Relaxed crystal structures

W2Si3O12 (Pbcn), relaxed in r2SCAN:
{"group": "Pbcn", "cell": {"a": 12.206, "b": 8.755, "c": 8.794}, "sites": [["W", "8d", 0.1193, 0.2491, 0.033], ["Si", "4c", 0, 0.9725, 0.25], ["Si", "8d", 0.1431, 0.393, 0.3864], ["O", "8d", 0.0263, 0.3226, 0.4333], ["O", "8d", 0.0668, 0.136, 0.8659], ["O", "8d", 0.0868, 0.0788, 0.1604], ["O", "8d", 0.144, 0.4241, 0.9115], ["O", "8d", 0.1675, 0.3554, 0.2092], ["O", "8d", 0.2381, 0.3195, 0.493]]}

W2Si3O12 (R-3c), relaxed in r2SCAN:
{"group": "R-3c", "cell": {"a": 8.713, "c": 22.26}, "sites": [["W", "12c", 0, 0, 0.1401], ["Si", "18e", 0.2789, 0, 0.25], ["O", "36f", 0.1585, 0.9681, 0.1913], ["O", "36f", 0.1929, 0.1613, 0.0934]]}

W2Si3O12 (R-3c), relaxed in r2SCAN0:
{"group": "R-3c", "cell": {"a": 8.652, "c": 22.176}, "sites": [["W", "12c", 0, 0, 0.1405], ["Si", "18e", 0.2789, 0, 0.25], ["O", "36f", 0.1574, 0.967, 0.1916], ["O", "36f", 0.1929, 0.1611, 0.094]]}

Si3Te2O12 (R-3), relaxed in r2SCAN:
{"group": "R-3", "cell": {"a": 8.397, "c": 22.121}, "sites": [["Te", "6c", 0, 0, 0.14], ["Te", "6c", 0, 0, 0.3546], ["Si", "18f", 0.2834, 0.0014, 0.2509], ["O", "18f", 0.1823, -0.0095, 0.1878], ["O", "18f", 0.2125, 0.082, 0.305], ["O", "18f", 0.1668, 0.1878, 0.0885], ["O", "18f", 0.0831, 0.8708, 0.4035]]}

Ge3W2O12 (R-3c), relaxed in r2SCAN:
{"group": "R-3c", "cell": {"a": 8.909, "c": 23.278}, "sites": [["Ge", "18e", 0.2741, 0, 0.25], ["W", "12c", 0, 0, 0.1412], ["O", "36f", 0.0381, 0.1905, 0.9037], ["O", "36f", 0.0497, 0.1928, 0.1901]]}

Ge3Te2O12 (R-3), relaxed in r2SCAN:
{"group": "R-3", "cell": {"a": 8.579, "c": 22.451}, "sites": [["Te", "6c", 0, 0, 0.1374], ["Te", "6c", 0, 0, 0.3559], ["Ge", "18f", 0.2808, 0.002, 0.2517], ["O", "18f", 0.184, 0.9947, 0.1831], ["O", "18f", 0.2105, 0.1001, 0.3064], ["O", "18f", 0.1561, 0.1873, 0.085], ["O", "18f", 0.0979, 0.8861, 0.4039]]}

W2Si3O12 (P213), relaxed in r2SCAN:
{"group": "P2_13", "cell": {"a": 9.988}, "sites": [["W", "4a", 0.5868, 0.5868, 0.5868], ["W", "4a", 0.8637, 0.8637, 0.8637], ["Si", "12b", 0.6272, 0.4531, 0.2725], ["O", "12b", 0.6425, 0.5022, 0.4263], ["O", "12b", 0.7639, 0.4721, 0.1885], ["O", "12b", 0.584, 0.297, 0.2718], ["O", "12b", 0.5134, 0.5429, 0.1996]]}

WSiO5 (P4/n), relaxed in r2SCAN:
{"group": "P4/n", "origin": 2, "cell": {"a": 6.359, "c": 4.153}, "sites": [["W", "2c", 0.25, 0.25, 0.2016], ["Si", "2b", 0.25, 0.75, 0.5], ["O", "2c", 0.25, 0.25, 0.7849], ["O", "8g", 0.2708, 0.5419, 0.2786]]}

W2Si3O12 (C2/c), relaxed in r2SCAN:
{"group": "C2/c", "cell": {"a": 21.652, "b": 4.227, "c": 9.184, "beta": 91.58}, "sites": [["W", "8f", 0.1023, 0.2825, 0.507], ["Si", "4e", 0, -0.0004, 0.25], ["Si", "8f", 0.2058, 0.0008, 0.2651], ["O", "8f", 0.1028, 0.6903, 0.5068], ["O", "8f", 0.0496, 0.2119, 0.3423], ["O", "8f", 0.0356, 0.2128, 0.6318], ["O", "8f", 0.1706, 0.1901, 0.3909], ["O", "8f", 0.1552, 0.1917, 0.668], ["O", "8f", 0.2562, 0.7523, 0.3316]]}

W2Si3O12 (P321), relaxed in r2SCAN:
{"group": "P321", "cell": {"a": 5.171, "c": 21.608}, "sites": [["W", "2d", "1/3", "2/3", 0.0511], ["W", "2c", 0, 0, 0.1537], ["Si", "2d", "2/3", "1/3", 0.2289], ["Si", "2d", "2/3", "1/3", 0.3771], ["Si", "2c", 0, 0, 0.4258], ["O", "3e", 0.5768, 0, 0], ["O", "6g", 0.091, 0.3319, 0.102], ["O", "6g", 0.3373, 0.2412, 0.2036], ["O", "2d", "2/3", "1/3", 0.3029], ["O", "6g", 0.3334, 0.1092, 0.4014], ["O", "1b", 0, 0, 0.5]]}

W2Si3O12 (P1), relaxed in r2SCAN:
{"group": "P1", "cell": {"a": 5.193, "b": 5.183, "c": 21.38, "alpha": 89.51, "beta": 90.22, "gamma": 120.44}, "sites": [["W", "1a", 0.365, 0.675, 0.053], ["W", "1a", 0.711, 0.3592, 0.949], ["W", "1a", 0.0407, 0.0299, 0.1574], ["W", "1a", 0.028, 0.0058, 0.8447], ["Si", "1a", 0.6971, 0.3538, 0.2331], ["Si", "1a", 0.3604, 0.6851, 0.7691], ["Si", "1a", 0.762, 0.4234, 0.3808], ["Si", "1a", 0.0953, 0.0889, 0.4282], ["Si", "1a", 0.0899, 0.0885, 0.5741], ["Si", "1a", 0.4232, 0.754, 0.6215], ["O", "1a", 0.5818, 0.0265, 0.0018], ["O", "1a", 0.0108, 0.604, 0.0008], ["O", "1a", 0.4325, 0.4485, 0.0005], ["O", "1a", 0.0978, 0.3558, 0.1046], ["O", "1a", 0.6766, 0.7813, 0.1051], ["O", "1a", 0.2479, 0.9342, 0.1041], ["O", "1a", 0.3355, 0.1076, 0.8986], ["O", "1a", 0.7624, 0.6838, 0.8964], ["O", "1a", 0.9179, 0.2598, 0.8975], ["O", "1a", 0.3675, 0.2715, 0.2077], ["O", "1a", 0.7843, 0.1179, 0.2077], ["O", "1a", 0.9269, 0.6881, 0.2075], ["O", "1a", 0.2593, 0.355, 0.7959], ["O", "1a", 0.1172, 0.7717, 0.7943], ["O", "1a", 0.6877, 0.9269, 0.7934], ["O", "1a", 0.6875, 0.3484, 0.308], ["O", "1a", 0.3453, 0.6753, 0.6943], ["O", "1a", 0.4531, 0.2511, 0.4197], ["O", "1a", 0.9854, 0.3127, 0.4043], ["O", "1a", 0.9244, 0.781, 0.3895], ["O", "1a", 0.2513, 0.4467, 0.5824], ["O", "1a", 0.3132, 0.9789, 0.5983], ["O", "1a", 0.7803, 0.9158, 0.6126], ["O", "1a", 1.0152, 0.0102, 0.5012]]}
